Relaxed structures from a DFT study of Al(N(CH3)2)Br2 adsorbed on Al-terminated γ-TiAl(110)

They can include metastable forms and reference structures, such as a clean host or a free molecule. Learned potentials proposed many of the starting structures, and made any amorphous part.

A slab (Al49Br2C2H6NTi36), relaxed in rev-vdW-DF2 with the first 48 atoms held:
96
Lattice="12.1905 0 0 -4.0635 11.2331 0 0 0 27.5" pbc="T T F"
Al 0 1.404 6
Al 4.064 1.404 6
Al 8.127 1.404 6
Al 0 4.212 6
Al 4.064 4.212 6
Al 8.127 4.212 6
Al 0 7.021 6
Al 4.064 7.021 6
Al 8.127 7.021 6
Al 0 9.829 6
Al 4.064 9.829 6
Al 8.127 9.829 6
Ti 2.032 0 7.404
Ti 6.095 0 7.404
Ti 10.159 0 7.404
Ti 2.032 2.808 7.404
Ti 6.095 2.808 7.404
Ti 10.159 2.808 7.404
Ti -2.032 5.617 7.404
Ti 2.032 5.617 7.404
Ti 6.095 5.617 7.404
Ti -2.032 8.425 7.404
Ti 2.032 8.425 7.404
Ti 6.095 8.425 7.404
Al 0 1.404 8.808
Al 4.064 1.404 8.808
Al 8.127 1.404 8.808
Al 0 4.212 8.808
Al 4.064 4.212 8.808
Al 8.127 4.212 8.808
Al 0 7.021 8.808
Al 4.064 7.021 8.808
Al 8.127 7.021 8.808
Al 0 9.829 8.808
Al 4.064 9.829 8.808
Al 8.127 9.829 8.808
Ti 2.032 0 10.212
Ti 6.095 0 10.212
Ti 10.159 0 10.212
Ti 2.032 2.808 10.212
Ti 6.095 2.808 10.212
Ti 10.159 2.808 10.212
Ti -2.032 5.617 10.212
Ti 2.032 5.617 10.212
Ti 6.095 5.617 10.212
Ti -2.032 8.425 10.212
Ti 2.032 8.425 10.212
Ti 6.095 8.425 10.212
Al 0.006 1.394 11.632
Al 4.058 1.395 11.634
Al 8.128 1.404 11.633
Al -0.002 4.211 11.628
Al 4.065 4.213 11.627
Al 8.127 4.212 11.635
Al -0.002 7.024 11.63
Al 4.063 7.027 11.635
Al 8.129 7.021 11.629
Al -0.01 9.835 11.647
Al 4.065 9.822 11.639
Al 8.137 9.834 11.662
Ti 2.042 2.808 13.01
Ti 6.09 2.805 13.046
Ti 10.159 2.805 13.049
Ti -2.021 5.617 13.037
Ti 2.036 5.614 13.03
Ti 6.077 5.612 13.037
Ti 2.047 11.227 13.046
Ti -2.022 8.431 13.067
Ti 2.008 8.432 13.059
Ti 6.115 8.424 13.074
Ti 6.08 11.224 13.052
Ti -2.028 11.224 13.15
Al -0.013 1.435 14.33
Al 8.118 6.981 14.327
Al 4.084 1.421 14.353
Al 8.123 1.403 14.37
Al 0.009 4.207 14.352
Al 4.057 4.211 14.36
Al 8.125 4.21 14.352
Al 0.008 7.002 14.355
Al 4.054 7.023 14.363
Al 4.06 9.821 14.39
Al 0.056 9.82 14.523
Al 8.056 9.787 14.567
Al -2.13 11.127 15.921
N 8.545 9.971 16.504
H -2.508 8.173 16.622
H 11.239 0.346 16.822
Br -0.137 9.977 17.06
H 8.008 8.048 17.247
C 8.897 8.703 17.179
Br 1.841 1.787 17.345
C 7.486 10.637 17.297
H 6.599 9.981 17.363
H -2.925 8.896 18.2
H 7.844 10.865 18.314

A slab (Al49Br2C2H6NTi36), relaxed in rev-vdW-DF2 with the first 48 atoms held:
96
Lattice="12.1905 0 0 -4.0635 11.2331 0 0 0 27.5" pbc="T T F"
Al 0 1.404 6
Al 4.064 1.404 6
Al 8.127 1.404 6
Al 0 4.212 6
Al 4.064 4.212 6
Al 8.127 4.212 6
Al 0 7.021 6
Al 4.064 7.021 6
Al 8.127 7.021 6
Al 0 9.829 6
Al 4.064 9.829 6
Al 8.127 9.829 6
Ti 2.032 0 7.404
Ti 6.095 0 7.404
Ti 10.159 0 7.404
Ti 2.032 2.808 7.404
Ti 6.095 2.808 7.404
Ti 10.159 2.808 7.404
Ti -2.032 5.617 7.404
Ti 2.032 5.617 7.404
Ti 6.095 5.617 7.404
Ti -2.032 8.425 7.404
Ti 2.032 8.425 7.404
Ti 6.095 8.425 7.404
Al 0 1.404 8.808
Al 4.064 1.404 8.808
Al 8.127 1.404 8.808
Al 0 4.212 8.808
Al 4.064 4.212 8.808
Al 8.127 4.212 8.808
Al 0 7.021 8.808
Al 4.064 7.021 8.808
Al 8.127 7.021 8.808
Al 0 9.829 8.808
Al 4.064 9.829 8.808
Al 8.127 9.829 8.808
Ti 2.032 0 10.212
Ti 6.095 0 10.212
Ti 10.159 0 10.212
Ti 2.032 2.808 10.212
Ti 6.095 2.808 10.212
Ti 10.159 2.808 10.212
Ti -2.032 5.617 10.212
Ti 2.032 5.617 10.212
Ti 6.095 5.617 10.212
Ti -2.032 8.425 10.212
Ti 2.032 8.425 10.212
Ti 6.095 8.425 10.212
Al 0 1.405 11.634
Al 4.059 1.404 11.627
Al 8.131 1.403 11.629
Al 0 4.213 11.633
Al 4.069 4.223 11.631
Al 8.122 4.22 11.634
Al 0.001 7.027 11.639
Al 8.117 7.015 11.647
Al -0.001 9.823 11.635
Al 4.066 9.825 11.628
Al 8.125 9.827 11.632
Al 4.073 7.014 11.662
Ti 2.04 0.001 13.038
Ti 6.082 0.005 13.028
Ti 2.032 2.813 13.047
Ti 6.102 2.805 13.009
Ti 10.156 2.809 13.048
Ti -2.02 5.622 13.044
Ti 6.099 11.23 13.037
Ti 2.014 5.624 13.052
Ti -2.052 8.42 13.062
Ti 2.051 8.421 13.071
Ti 6.101 8.417 13.068
Ti 6.103 5.624 13.15
Al 4.049 4.183 14.326
Al 4.051 9.863 14.329
Al 0.002 1.406 14.355
Al 4.065 1.406 14.355
Al 8.123 1.406 14.353
Al -0.005 4.213 14.37
Al 8.147 4.191 14.356
Al -0.005 7.027 14.39
Al 0 9.827 14.363
Al 8.132 9.848 14.354
Al 8.184 7.028 14.523
Al 3.99 7.058 14.568
Al 5.999 5.719 15.921
N 4.473 6.862 16.505
H 5.59 8.671 16.64
H 3.119 5.237 16.81
Br 7.983 6.889 17.058
C 4.81 8.128 17.191
Br 5.93 3.826 17.346
C 3.417 6.18 17.291
H 3.913 8.773 17.261
H 2.523 6.825 17.356
H 5.177 7.932 18.212
H 3.774 5.949 18.308

A slab (Al49Br2C2H6NTi36), relaxed in rev-vdW-DF2 with the first 48 atoms held:
96
Lattice="12.1905 0 0 -4.0635 11.2331 0 0 0 27.5" pbc="T T F"
Al 0 1.404 6
Al 4.064 1.404 6
Al 8.127 1.404 6
Al 0 4.212 6
Al 4.064 4.212 6
Al 8.127 4.212 6
Al 0 7.021 6
Al 4.064 7.021 6
Al 8.127 7.021 6
Al 0 9.829 6
Al 4.064 9.829 6
Al 8.127 9.829 6
Ti 2.032 0 7.404
Ti 6.095 0 7.404
Ti 10.159 0 7.404
Ti 2.032 2.808 7.404
Ti 6.095 2.808 7.404
Ti 10.159 2.808 7.404
Ti -2.032 5.617 7.404
Ti 2.032 5.617 7.404
Ti 6.095 5.617 7.404
Ti -2.032 8.425 7.404
Ti 2.032 8.425 7.404
Ti 6.095 8.425 7.404
Al 0 1.404 8.808
Al 4.064 1.404 8.808
Al 8.127 1.404 8.808
Al 0 4.212 8.808
Al 4.064 4.212 8.808
Al 8.127 4.212 8.808
Al 0 7.021 8.808
Al 4.064 7.021 8.808
Al 8.127 7.021 8.808
Al 0 9.829 8.808
Al 4.064 9.829 8.808
Al 8.127 9.829 8.808
Ti 2.032 0 10.212
Ti 6.095 0 10.212
Ti 10.159 0 10.212
Ti 2.032 2.808 10.212
Ti 6.095 2.808 10.212
Ti 10.159 2.808 10.212
Ti -2.032 5.617 10.212
Ti 2.032 5.617 10.212
Ti 6.095 5.617 10.212
Ti -2.032 8.425 10.212
Ti 2.032 8.425 10.212
Ti 6.095 8.425 10.212
Al -0.01 1.411 11.647
Al 4.065 1.398 11.639
Al -0.005 4.203 11.634
Al 4.065 4.213 11.633
Al 8.132 4.202 11.631
Al 0.002 7.022 11.627
Al 4.064 7.021 11.636
Al 8.125 7.02 11.628
Al -0.001 9.836 11.635
Al 4.065 9.83 11.63
Al 8.125 9.833 11.63
Al 8.137 1.41 11.662
Ti 2.046 2.804 13.046
Ti -2.022 5.618 13.008
Ti 2.026 5.615 13.047
Ti 6.096 5.615 13.049
Ti -2.028 8.424 13.029
Ti 2.014 8.422 13.037
Ti 6.107 8.427 13.037
Ti 2.008 0.009 13.06
Ti 6.115 0.001 13.074
Ti 10.168 0.007 13.068
Ti 6.08 2.801 13.051
Ti 10.163 2.8 13.15
Al 8.114 4.245 14.328
Al 4.055 9.792 14.328
Al 4.06 1.398 14.389
Al 0.019 4.23 14.353
Al 4.06 4.213 14.37
Al -0.007 7.02 14.36
Al 4.062 7.02 14.352
Al 8.136 7.016 14.352
Al -0.01 9.832 14.363
Al 8.135 9.812 14.356
Al 0.056 1.397 14.523
Al 8.056 1.365 14.567
Al 10.06 2.705 15.922
N 8.539 1.556 16.504
H 5.604 10.987 16.636
H 7.174 3.172 16.81
Br -0.144 1.554 17.062
C 8.884 0.291 17.188
C 7.479 2.231 17.291
Br 9.971 4.6 17.345
H 3.928 10.874 17.258
H 6.59 1.579 17.358
H 9.249 0.489 18.21
H 7.835 2.465 18.307

A slab (Al49Br2C2H6NTi36), relaxed in rev-vdW-DF2 with the first 48 atoms held:
96
Lattice="12.1905 0 0 -4.0635 11.2331 0 0 0 27.5" pbc="T T F"
Al 0 1.404 6
Al 4.064 1.404 6
Al 8.127 1.404 6
Al 0 4.212 6
Al 4.064 4.212 6
Al 8.127 4.212 6
Al 0 7.021 6
Al 4.064 7.021 6
Al 8.127 7.021 6
Al 0 9.829 6
Al 4.064 9.829 6
Al 8.127 9.829 6
Ti 2.032 0 7.404
Ti 6.095 0 7.404
Ti 10.159 0 7.404
Ti 2.032 2.808 7.404
Ti 6.095 2.808 7.404
Ti 10.159 2.808 7.404
Ti -2.032 5.617 7.404
Ti 2.032 5.617 7.404
Ti 6.095 5.617 7.404
Ti -2.032 8.425 7.404
Ti 2.032 8.425 7.404
Ti 6.095 8.425 7.404
Al 0 1.404 8.808
Al 4.064 1.404 8.808
Al 8.127 1.404 8.808
Al 0 4.212 8.808
Al 4.064 4.212 8.808
Al 8.127 4.212 8.808
Al 0 7.021 8.808
Al 4.064 7.021 8.808
Al 8.127 7.021 8.808
Al 0 9.829 8.808
Al 4.064 9.829 8.808
Al 8.127 9.829 8.808
Ti 2.032 0 10.212
Ti 6.095 0 10.212
Ti 10.159 0 10.212
Ti 2.032 2.808 10.212
Ti 6.095 2.808 10.212
Ti 10.159 2.808 10.212
Ti -2.032 5.617 10.212
Ti 2.032 5.617 10.212
Ti 6.095 5.617 10.212
Ti -2.032 8.425 10.212
Ti 2.032 8.425 10.212
Ti 6.095 8.425 10.212
Al 0.002 1.416 11.631
Al 0.002 4.213 11.635
Al 4.068 4.211 11.628
Al 8.122 4.205 11.624
Al -0.004 7.022 11.63
Al 4.068 7.024 11.63
Al 8.126 7.018 11.625
Al 0.007 9.834 11.645
Al 4.057 9.834 11.646
Al 8.127 9.831 11.625
Al 4.075 1.392 11.65
Al 8.113 1.389 11.651
Ti 2.004 0.01 13.038
Ti 10.188 0.009 13.038
Ti 2.033 5.629 13.041
Ti 6.105 5.604 13.026
Ti 10.147 5.61 13.03
Ti -2.054 8.424 13.04
Ti 2.03 8.424 13.045
Ti 6.118 8.426 13.04
Ti 2.054 2.812 13.053
Ti 6.091 2.784 13.064
Ti 10.141 2.805 13.052
Ti 2.028 11.218 13.184
Al 4.068 4.235 14.347
Al 8.124 4.223 14.346
Al -0.033 7.011 14.342
Al 4.097 7.019 14.339
Al 0.003 1.42 14.384
Al 0 4.214 14.358
Al 8.125 7.014 14.355
Al -0.067 9.808 14.362
Al 4.128 9.807 14.363
Al 8.128 9.836 14.372
Al 3.995 1.416 14.527
Al 8.194 1.411 14.524
Al 2.03 11.128 15.938
H 2.028 8.14 16.104
Br 4.212 1.458 16.997
Br 7.968 1.462 16.994
C 2.026 8.449 17.159
N 2.033 9.89 17.281
H 1.129 8.002 17.638
H 2.915 7.993 17.644
C 2.031 10.28 18.683
H 6.098 0.137 18.801
H 1.136 9.885 19.202
H 2.922 9.88 19.205

A slab (Al49Br2C2H6NTi36), relaxed in rev-vdW-DF2 with the first 48 atoms held:
96
Lattice="12.1905 0 0 -4.0635 11.2331 0 0 0 27.5" pbc="T T F"
Al 0 1.404 6
Al 4.064 1.404 6
Al 8.127 1.404 6
Al 0 4.212 6
Al 4.064 4.212 6
Al 8.127 4.212 6
Al 0 7.021 6
Al 4.064 7.021 6
Al 8.127 7.021 6
Al 0 9.829 6
Al 4.064 9.829 6
Al 8.127 9.829 6
Ti 2.032 0 7.404
Ti 6.095 0 7.404
Ti 10.159 0 7.404
Ti 2.032 2.808 7.404
Ti 6.095 2.808 7.404
Ti 10.159 2.808 7.404
Ti -2.032 5.617 7.404
Ti 2.032 5.617 7.404
Ti 6.095 5.617 7.404
Ti -2.032 8.425 7.404
Ti 2.032 8.425 7.404
Ti 6.095 8.425 7.404
Al 0 1.404 8.808
Al 4.064 1.404 8.808
Al 8.127 1.404 8.808
Al 0 4.212 8.808
Al 4.064 4.212 8.808
Al 8.127 4.212 8.808
Al 0 7.021 8.808
Al 4.064 7.021 8.808
Al 8.127 7.021 8.808
Al 0 9.829 8.808
Al 4.064 9.829 8.808
Al 8.127 9.829 8.808
Ti 2.032 0 10.212
Ti 6.095 0 10.212
Ti 10.159 0 10.212
Ti 2.032 2.808 10.212
Ti 6.095 2.808 10.212
Ti 10.159 2.808 10.212
Ti -2.032 5.617 10.212
Ti 2.032 5.617 10.212
Ti 6.095 5.617 10.212
Ti -2.032 8.425 10.212
Ti 2.032 8.425 10.212
Ti 6.095 8.425 10.212
Al 4.062 1.397 11.64
Al 8.137 1.41 11.647
Al -0.006 4.201 11.632
Al 4.064 4.211 11.633
Al 8.132 4.205 11.634
Al 0.004 7.021 11.627
Al 4.063 7.019 11.634
Al 8.123 7.021 11.63
Al 0.001 9.835 11.635
Al 4.065 9.83 11.632
Al 8.125 9.832 11.627
Al -0.01 1.41 11.662
Ti 6.084 2.802 13.044
Ti 2.031 5.61 13.047
Ti 6.097 5.615 13.048
Ti 10.153 5.618 13.01
Ti -2.017 8.418 13.028
Ti 2.024 8.423 13.038
Ti 6.09 8.426 13.037
Ti 2.011 0.003 13.071
Ti 6.116 0.004 13.062
Ti 10.152 0.006 13.066
Ti 2.048 2.799 13.053
Ti 10.151 2.8 13.151
Al 0.015 4.24 14.33
Al 8.139 9.792 14.327
Al 4.068 1.396 14.39
Al 4.067 4.209 14.37
Al 8.108 4.233 14.355
Al -0.001 7.017 14.355
Al 4.061 7.017 14.355
Al 8.132 7.018 14.353
Al 0.001 9.83 14.363
Al 4.059 9.809 14.354
Al 8.071 1.396 14.523
Al 0.069 1.362 14.567
Al 10.258 2.702 15.923
N -0.419 1.544 16.504
H 6.576 10.975 16.618
H 0.948 3.154 16.824
Br 8.266 1.549 17.059
C 11.419 0.276 17.18
C 0.642 2.21 17.297
Br 10.35 4.593 17.349
H 8.246 10.858 17.254
H 1.529 1.555 17.36
H 11.045 0.469 18.199
H 0.284 2.436 18.315
